Relaxed point defects in FeCoSi (Pnma)

Each is one defect in a periodic cell, named by the atoms that it adds and removes. Nearby atoms may have rearranged, and its site needn't be the most stable one. Unless it was free, the lattice is the bulk crystal's, which may come from another functional.

One Fe vacancy (Co24Fe23Si24, net moment 74.1 μB), relaxed in r2SCAN:
71
Lattice="0 -7.641 7.1335 4.8587 11.4615 0 0 22.9229 0" pbc="T T T"
Co 0.925 2.904 0.531
Co 0.893 6.685 0.54
Si 3.364 10.529 0.547
Co 0.878 18.128 0.541
Co 0.883 21.976 0.536
Si 3.337 29.608 0.502
Co 0.876 10.49 0.561
Co 0.884 14.336 0.554
Si 3.389 14.309 0.553
Si 3.324 18.164 0.568
Si 3.297 21.966 0.596
Si 3.331 25.775 0.552
Fe 0.01 20.074 1.741
Fe 2.316 23.9 1.74
Fe 0.02 4.755 1.761
Fe 2.445 4.794 1.762
Fe 0.009 8.583 1.768
Fe 2.441 8.575 1.751
Fe 0.024 12.424 1.766
Fe 2.58 12.423 1.784
Fe 0.018 16.244 1.76
Fe 2.451 16.221 1.761
Fe 2.438 20.046 1.769
Si 1.527 21.972 2.911
Si 1.515 2.848 2.969
Si 1.546 6.681 3.007
Co 3.992 6.692 2.973
Si 1.571 10.525 2.972
Co 3.97 10.476 2.972
Si 1.566 14.31 2.982
Co 3.979 14.353 2.984
Co 4.005 18.112 2.978
Si 1.558 18.162 2.954
Co 4.028 21.981 2.965
Co 4.01 25.808 2.971
Co 0.858 0.943 4.112
Co 0.852 4.766 4.12
Co 0.83 8.602 4.105
Co 0.824 12.421 4.123
Co 0.85 16.243 4.102
Co 0.825 20.063 4.094
Si 3.281 20.053 4.127
Si 3.279 23.885 4.141
Si 3.317 4.779 4.234
Si 3.309 8.607 4.222
Si 3.322 12.419 4.158
Si 3.32 16.221 4.238
Fe 0.021 -4.774 5.336
Fe 0.007 -0.945 5.308
Fe 0.015 2.852 5.32
Fe 2.444 2.864 5.326
Fe 0.015 6.677 5.331
Fe 2.445 6.695 5.335
Fe 0.008 10.512 5.323
Fe 2.44 10.526 5.341
Fe 0.018 14.334 5.335
Fe 2.443 14.321 5.34
Fe 2.447 18.14 5.312
Fe 2.444 21.957 5.305
Si 1.572 -2.864 6.419
Si 1.573 0.951 6.411
Si 1.575 8.599 6.43
Si 1.616 4.77 6.517
Co 4.039 4.783 6.522
Si 1.59 12.43 6.522
Si 1.568 16.241 6.499
Co 4.041 20.047 6.532
Co 4.043 23.885 6.533
Co 4.043 8.607 6.557
Co 4.048 12.421 6.552
Co 4.073 16.222 6.563

One Co vacancy (Co23Fe24Si24, net moment 75 μB), relaxed in r2SCAN:
71
Lattice="0 -7.641 7.1335 4.8587 11.4615 0 0 22.9229 0" pbc="T T T"
Co 1.521 6.728 0.534
Co 1.532 10.479 0.532
Si 3.924 29.622 0.516
Si 3.95 10.516 0.57
Si 3.964 14.321 0.616
Co 1.531 14.355 0.568
Co 1.513 18.145 0.559
Si 3.941 18.129 0.584
Co 1.541 21.945 0.567
Si 3.947 21.989 0.568
Co 1.558 25.78 0.563
Si 3.95 25.78 0.565
Fe 2.381 4.799 1.757
Fe 2.404 8.598 1.774
Fe 2.384 12.404 1.76
Fe 4.816 12.397 1.767
Fe 2.395 16.245 1.798
Fe 4.826 16.238 1.785
Fe 2.399 20.052 1.773
Fe 4.836 20.056 1.754
Fe 4.818 23.878 1.767
Fe 4.82 27.744 1.775
Fe 4.837 31.52 1.792
Fe 2.369 23.877 1.852
Si 0.848 2.794 2.988
Si 0.848 6.662 2.973
Co 3.27 6.687 2.994
Si 0.851 10.524 2.955
Co 3.268 10.485 2.999
Si 0.834 14.313 2.973
Co 3.233 14.312 2.996
Si 0.863 18.165 3.037
Co 3.259 18.176 3.004
Co 3.277 21.936 2.971
Co 3.267 25.837 2.953
Si 0.885 -0.836 3.053
Co 1.563 4.754 4.125
Co 1.558 8.593 4.101
Co 1.588 12.413 4.115
Co 1.56 16.233 4.133
Co 1.557 20.094 4.136
Si 3.946 23.889 4.134
Si 4.012 12.415 4.163
Si 3.966 16.237 4.154
Si 3.944 4.777 4.256
Si 3.95 8.589 4.251
Si 3.942 20.064 4.252
Fe 2.356 2.778 5.262
Fe 2.385 6.672 5.345
Fe 2.386 10.506 5.341
Fe 4.811 10.507 5.349
Fe 2.382 14.328 5.349
Fe 4.804 14.336 5.328
Fe 4.822 18.137 5.34
Fe 4.814 21.98 5.324
Fe 2.362 22.072 5.276
Fe 4.812 25.788 5.33
Fe 4.825 6.686 5.365
Fe 2.386 18.152 5.351
Si 0.864 0.967 6.337
Si 0.821 8.603 6.433
Si 0.843 12.42 6.437
Si 0.811 -2.859 6.535
Si 0.806 4.771 6.523
Si 0.805 16.224 6.534
Co 3.254 0.973 6.573
Co 3.196 4.761 6.562
Co 3.209 8.589 6.573
Co 3.234 12.413 6.566
Co 3.204 16.236 6.558
Co 3.203 20.077 6.553

One Si vacancy (Co24Fe24Si23, net moment 78 μB), relaxed in r2SCAN:
71
Lattice="0 -7.641 7.1335 4.8587 11.4615 0 0 22.9229 0" pbc="T T T"
Co 0.873 2.865 0.547
Si 3.362 10.418 0.508
Co 0.847 6.691 0.595
Co 0.883 10.555 0.577
Co 0.885 14.319 0.561
Si 3.329 14.336 0.558
Co 0.86 18.138 0.56
Si 3.31 18.155 0.601
Co 0.878 21.972 0.562
Si 3.331 21.981 0.602
Si 3.323 29.674 0.57
Si 3.344 25.804 0.694
Fe 0.014 20.069 1.722
Fe 0.035 0.952 1.764
Fe 0.034 4.774 1.776
Fe 2.471 4.795 1.781
Fe 0.029 8.619 1.784
Fe 2.455 8.626 1.775
Fe 0.045 12.425 1.779
Fe 2.476 12.402 1.764
Fe 0.031 16.24 1.782
Fe 2.465 16.219 1.78
Fe 2.465 20.068 1.76
Fe 2.471 23.882 1.78
Si 1.602 2.871 2.918
Si 1.587 18.149 2.862
Si 1.595 21.965 2.917
Si 1.611 6.7 2.968
Co 4.058 6.71 2.994
Si 1.597 10.512 3.01
Co 4.043 10.528 2.992
Co 4.038 14.293 2.977
Si 1.599 14.352 2.992
Co 4.051 18.147 2.992
Co 4.062 21.991 3
Co 4.067 25.799 3.018
Co 0.867 0.958 4.103
Co 0.862 4.78 4.104
Co 0.864 8.624 4.144
Co 0.895 12.431 4.103
Si 3.321 16.216 4.132
Co 0.895 20.04 4.115
Si 3.338 20.079 4.109
Si 3.325 4.797 4.154
Si 3.329 8.617 4.189
Co 0.873 16.258 4.153
Si 3.307 23.883 4.172
Si 3.344 12.419 4.265
Fe 0.031 -4.767 5.346
Fe 0.031 -0.955 5.339
Fe 0.025 2.876 5.346
Fe 2.449 2.878 5.325
Fe 0.028 6.705 5.333
Fe 2.467 6.702 5.336
Fe 2.462 18.164 5.338
Fe 2.444 21.95 5.342
Fe 2.455 10.518 5.368
Fe 0.003 10.601 5.397
Fe 0.011 14.25 5.388
Fe 2.458 14.342 5.356
Si 1.573 4.799 6.431
Co 1.819 0.958 6.52
Si 1.598 8.601 6.516
Si 1.581 12.422 6.53
Si 1.59 16.225 6.546
Si 1.591 -2.849 6.574
Co 4.046 4.762 6.556
Co 4.057 8.609 6.567
Co 4.131 12.427 6.576
Co 4.028 16.276 6.557
Co 4.039 20.058 6.555

Cu in place of one Fe atom (Co24CuFe23Si24, net moment 79.6 μB), relaxed in r2SCAN:
72
Lattice="0 -7.641 7.1335 4.8587 11.4615 0 0 22.9229 0" pbc="T T T"
Co 1.473 6.689 0.501
Co 1.456 10.503 0.493
Co 1.462 14.328 0.485
Co 1.474 18.15 0.501
Co 1.496 21.965 0.5
Co 1.5 25.799 0.492
Si 3.822 10.522 0.682
Si 3.828 14.314 0.673
Si 3.857 18.154 0.664
Si 3.856 21.978 0.676
Si 3.86 25.783 0.674
Si 3.856 29.608 0.672
Cu 0.175 0.958 1.645
Fe 0.152 4.76 1.746
Fe 2.586 4.774 1.835
Fe 0.155 8.604 1.757
Fe 2.584 8.599 1.831
Fe 0.173 12.418 1.755
Fe 0.15 16.233 1.757
Fe 2.582 16.237 1.822
Fe 0.154 20.077 1.752
Fe 2.585 20.065 1.841
Fe 2.619 23.879 1.835
Fe 2.582 12.419 1.871
Si 1.494 2.839 2.888
Si 1.502 6.682 2.896
Si 1.507 10.521 2.904
Si 1.501 14.319 2.892
Si 1.499 18.151 2.892
Si 1.495 21.997 2.898
Co 3.988 6.693 3.065
Co 3.967 10.519 3.064
Co 3.964 14.314 3.06
Co 3.985 18.145 3.054
Co 4 21.974 3.074
Co 3.996 25.786 3.078
Co 0.967 4.764 4.044
Co 0.976 0.959 4.073
Co 0.98 8.6 4.06
Co 0.946 12.425 4.079
Co 0.971 16.237 4.054
Co 0.972 20.066 4.053
Si 3.446 4.778 4.238
Si 3.457 8.607 4.237
Si 3.448 16.231 4.223
Si 3.457 20.06 4.237
Si 3.435 23.879 4.243
Si 3.471 12.416 4.267
Fe 2.274 2.865 5.322
Fe 2.28 6.693 5.315
Fe 2.282 10.51 5.328
Fe 2.276 14.327 5.316
Fe 2.282 18.151 5.309
Fe 2.282 21.965 5.327
Fe 4.709 6.681 5.404
Fe 4.712 10.506 5.398
Fe 4.705 14.334 5.393
Fe 4.712 18.147 5.384
Fe 4.711 21.965 5.404
Fe 4.702 25.802 5.419
Si 0.947 16.243 6.45
Si 0.928 -2.862 6.461
Si 0.928 0.955 6.454
Si 0.922 4.776 6.45
Si 0.931 8.596 6.466
Si 0.921 12.419 6.474
Co 3.309 0.956 6.64
Co 3.272 4.777 6.629
Co 3.313 8.599 6.633
Co 3.291 12.426 6.641
Co 3.308 16.24 6.614
Co 3.302 20.053 6.633

Cu in place of one Co atom (Co23CuFe24Si24, net moment 81.8 μB), relaxed in r2SCAN:
72
Lattice="0 -7.641 7.1335 4.8587 11.4615 0 0 22.9229 0" pbc="T T T"
Co 1.528 6.685 0.515
Co 1.529 10.519 0.516
Co 1.525 14.326 0.504
Co 1.529 18.148 0.501
Co 1.543 21.964 0.477
Co 1.536 25.791 0.477
Si 3.916 10.519 0.661
Si 3.912 14.315 0.676
Si 3.91 18.144 0.666
Si 3.911 21.979 0.667
Si 3.906 25.786 0.671
Si 3.909 29.612 0.658
Fe 0.145 0.953 1.748
Fe 0.148 4.779 1.742
Fe 0.152 12.421 1.746
Fe 0.148 20.057 1.739
Fe 2.582 4.785 1.814
Fe 0.146 8.602 1.761
Fe 2.579 8.595 1.82
Fe 2.584 12.417 1.835
Fe 0.15 16.239 1.75
Fe 2.58 16.243 1.818
Fe 2.58 20.053 1.802
Fe 2.577 23.88 1.827
Si 1.426 2.884 2.85
Si 1.449 6.679 2.909
Si 1.441 10.501 2.907
Si 1.434 14.337 2.897
Si 1.45 18.159 2.901
Si 1.435 21.953 2.854
Co 3.934 6.688 3.069
Co 3.914 10.494 3.068
Co 3.909 14.338 3.073
Co 3.93 18.153 3.071
Co 3.912 21.974 3.066
Co 3.906 25.79 3.067
Cu 0.964 0.958 4.113
Co 0.912 4.764 4.07
Co 0.908 8.587 4.069
Co 0.955 12.42 4.065
Co 0.911 16.252 4.064
Co 0.912 20.073 4.067
Si 3.39 4.777 4.241
Si 3.393 8.589 4.244
Si 3.353 12.413 4.227
Si 3.396 16.247 4.238
Si 3.386 20.067 4.235
Si 3.508 23.881 4.273
Fe 2.293 2.868 5.308
Fe 2.279 6.682 5.314
Fe 2.287 10.495 5.318
Fe 2.284 14.339 5.302
Fe 2.279 18.154 5.302
Fe 2.296 21.972 5.311
Fe 4.71 6.691 5.384
Fe 4.705 10.499 5.387
Fe 4.703 14.337 5.389
Fe 4.711 18.147 5.386
Fe 4.726 21.951 5.39
Fe 4.721 25.809 5.388
Si 0.983 -2.856 6.468
Si 0.966 0.959 6.515
Si 0.976 4.775 6.471
Si 0.982 8.593 6.472
Si 0.983 12.415 6.46
Si 0.972 16.239 6.471
Co 3.346 0.963 6.641
Co 3.346 4.781 6.641
Co 3.36 8.583 6.645
Co 3.391 12.421 6.625
Co 3.351 16.246 6.638
Co 3.363 20.052 6.64

Cu in place of one Si atom (Co24CuFe24Si23, net moment 84 μB), relaxed in r2SCAN:
72
Lattice="0 -7.641 7.1335 4.8587 11.4615 0 0 22.9229 0" pbc="T T T"
Co 1.501 6.6 0.535
Co 1.498 10.59 0.538
Co 1.517 14.34 0.51
Co 1.512 18.149 0.495
Co 1.506 21.965 0.501
Co 1.513 25.777 0.511
Si 3.904 18.159 0.637
Si 3.902 21.954 0.644
Si 3.872 10.515 0.668
Si 3.894 14.332 0.667
Si 3.895 25.79 0.661
Si 3.876 29.595 0.655
Fe 0.155 0.955 1.745
Fe 0.155 8.595 1.74
Fe 0.156 16.239 1.742
Fe 0.143 20.056 1.738
Fe 0.152 4.762 1.757
Fe 2.589 4.758 1.834
Fe 2.573 8.593 1.775
Fe 0.153 12.432 1.761
Fe 2.592 12.435 1.845
Fe 2.588 16.246 1.814
Fe 2.585 20.056 1.822
Fe 2.59 23.872 1.814
Si 1.472 2.859 2.913
Si 1.469 6.684 2.908
Si 1.471 10.5 2.909
Si 1.465 14.344 2.908
Si 1.462 18.148 2.894
Si 1.471 21.965 2.9
Co 3.947 6.681 3.054
Co 3.945 10.507 3.071
Co 3.946 14.328 3.081
Co 3.941 18.146 3.053
Co 3.941 21.967 3.062
Co 3.947 25.794 3.073
Co 0.943 0.951 4.042
Co 0.922 4.769 4.07
Co 0.914 8.591 4.053
Co 0.933 12.42 4.059
Co 0.917 16.246 4.066
Co 0.913 20.062 4.059
Si 3.402 4.781 4.245
Si 3.386 8.584 4.209
Si 3.396 16.248 4.231
Si 3.396 20.054 4.228
Si 3.392 23.879 4.231
Si 3.436 12.415 4.266
Fe 2.28 2.856 5.348
Fe 2.273 6.687 5.312
Fe 2.274 10.495 5.307
Fe 2.274 14.337 5.312
Fe 2.271 18.148 5.311
Fe 2.279 21.976 5.341
Fe 4.699 6.686 5.384
Fe 4.709 10.492 5.384
Fe 4.711 14.337 5.391
Fe 4.701 18.151 5.38
Fe 4.712 21.962 5.376
Fe 4.712 25.795 5.386
Si 0.957 -2.896 6.457
Cu 0.949 0.953 6.483
Si 0.958 4.808 6.463
Si 0.96 8.594 6.462
Si 0.956 12.415 6.456
Si 0.961 16.24 6.47
Co 3.405 0.955 6.618
Co 3.335 4.784 6.644
Co 3.338 8.593 6.626
Co 3.275 12.416 6.633
Co 3.339 16.24 6.635
Co 3.334 20.049 6.631
